Relaxed structures from a DFT study of the Al vacancy on Al-terminated D019 Al3Y(10-11)

They can include metastable forms and reference structures, such as a clean host or a free molecule. Learned potentials proposed many of the starting structures, and made any amorphous part.

A slab (Al53Y18), relaxed in r2SCAN with the first 30 atoms held:
71
Lattice="9.4488 -7.1158 0 9.4488 7.1158 0 0 0 25" pbc="T T F"
Al 1.781 -0.346 6.5
Al 4.518 -0.346 6.5
Al 8.08 -0.345 6.5
Al 10.818 -0.346 6.5
Al 14.379 -0.346 6.5
Al 17.117 -0.346 6.5
Y 9.449 -5.206 7.591
Y 6.299 1.909 7.591
Y 12.598 1.91 7.591
Al 3.15 1.727 7.744
Al 9.449 1.727 7.744
Al 15.748 1.727 7.744
Al 3.15 -2.163 8.022
Al 9.449 -2.163 8.022
Al 15.748 -2.163 8.022
Y 6.299 -2.345 8.175
Y 12.598 -2.345 8.175
Y 9.449 4.77 8.175
Al 1.781 -0.09 9.266
Al 4.518 -0.09 9.266
Al 8.08 -0.09 9.266
Al 10.818 -0.09 9.266
Al 14.379 -0.09 9.266
Al 17.117 -0.09 9.266
Al 7.668 -4.528 10.003
Al 11.23 -4.528 10.003
Al 4.518 2.588 10.003
Al 8.08 2.588 10.003
Al 10.818 2.588 10.003
Al 14.379 2.588 10.003
Y 3.163 -2.251 11.146
Y 9.464 -2.278 11.066
Y 15.729 -2.277 11.078
Al 6.316 -2.37 11.223
Al 12.597 -2.371 11.235
Al 9.441 4.745 11.234
Al 3.148 0.786 11.527
Al 9.452 0.774 11.523
Al 15.747 0.768 11.537
Y 9.449 -6.443 11.655
Y 6.302 0.673 11.683
Y 12.6 0.69 11.687
Al 11.245 -4.202 12.742
Al 4.477 2.918 12.744
Al 7.664 -4.196 12.772
Al 8.089 2.929 12.756
Al 10.798 2.936 12.767
Al 14.419 2.943 12.773
Al 7.766 -1.494 13.438
Al 7.99 5.646 13.44
Al 4.99 -1.488 13.534
Al 11.201 -1.476 13.474
Al 13.977 -1.48 13.475
Al 10.796 5.642 13.49
Y 3.148 0.76 14.587
Y 9.464 0.842 14.555
Y 15.706 0.824 14.598
Al 9.392 -6.572 14.789
Al 6.342 0.413 14.862
Al 12.557 0.622 14.89
Y 9.485 -3.593 15.108
Al 12.583 -3.299 15.147
Al 6.405 -3.23 15.107
Y 6.259 3.564 15.083
Y 12.62 3.695 15.117
Al 9.415 3.838 15.126
Al 8.014 -1.275 16.145
Al 11.085 -1.252 16.142
Al 14.004 -1.265 16.147
Al 7.96 5.847 16.115
Al 10.789 5.876 16.183

A slab (Al53Y18), relaxed in r2SCAN with the first 30 atoms held:
71
Lattice="9.4488 -7.1158 0 9.4488 7.1158 0 0 0 25" pbc="T T F"
Al 1.781 -0.346 6.5
Al 4.518 -0.346 6.5
Al 8.08 -0.345 6.5
Al 10.818 -0.346 6.5
Al 14.379 -0.346 6.5
Al 17.117 -0.346 6.5
Y 9.449 -5.206 7.591
Y 6.299 1.909 7.591
Y 12.598 1.91 7.591
Al 3.15 1.727 7.744
Al 9.449 1.727 7.744
Al 15.748 1.727 7.744
Al 3.15 -2.163 8.022
Al 9.449 -2.163 8.022
Al 15.748 -2.163 8.022
Y 6.299 -2.345 8.175
Y 12.598 -2.345 8.175
Y 9.449 4.77 8.175
Al 1.781 -0.09 9.266
Al 4.518 -0.09 9.266
Al 8.08 -0.09 9.266
Al 10.818 -0.09 9.266
Al 14.379 -0.09 9.266
Al 17.117 -0.09 9.266
Al 7.668 -4.528 10.003
Al 11.23 -4.528 10.003
Al 4.518 2.588 10.003
Al 8.08 2.588 10.003
Al 10.818 2.588 10.003
Al 14.379 2.588 10.003
Y 9.448 -2.29 11.043
Y 3.174 -2.264 11.12
Y 15.71 -2.265 11.129
Al 6.313 -2.373 11.231
Al 12.579 -2.37 11.233
Al 9.441 4.735 11.225
Al 3.153 0.785 11.498
Al 9.445 0.758 11.532
Al 15.754 0.773 11.536
Y 9.457 -6.461 11.631
Y 6.293 0.677 11.713
Y 12.603 0.67 11.705
Al 7.68 -4.215 12.762
Al 11.219 -4.193 12.757
Al 4.454 2.935 12.776
Al 8.087 2.923 12.761
Al 10.804 2.91 12.772
Al 14.435 2.929 12.758
Al 7.743 -1.519 13.45
Al 11.114 -1.498 13.444
Al 10.835 5.592 13.445
Al 4.986 -1.503 13.542
Al 8.026 5.643 13.453
Al 13.897 -1.506 13.567
Y 3.097 0.724 14.47
Y 9.397 0.841 14.581
Y 15.707 0.772 14.607
Al 9.411 -6.606 14.706
Al 12.499 0.458 14.859
Al 6.226 0.44 15.019
Y 9.448 -3.658 15.123
Al 6.384 -3.27 15.105
Y 12.636 3.616 15.097
Y 6.308 3.667 15.113
Al 9.468 3.842 15.115
Al 12.53 -3.286 15.188
Al 10.881 -1.304 16.149
Al 10.851 5.89 16.134
Al 7.955 -1.313 16.151
Al 8.07 5.883 16.165
Al 4.5 1.96 16.726
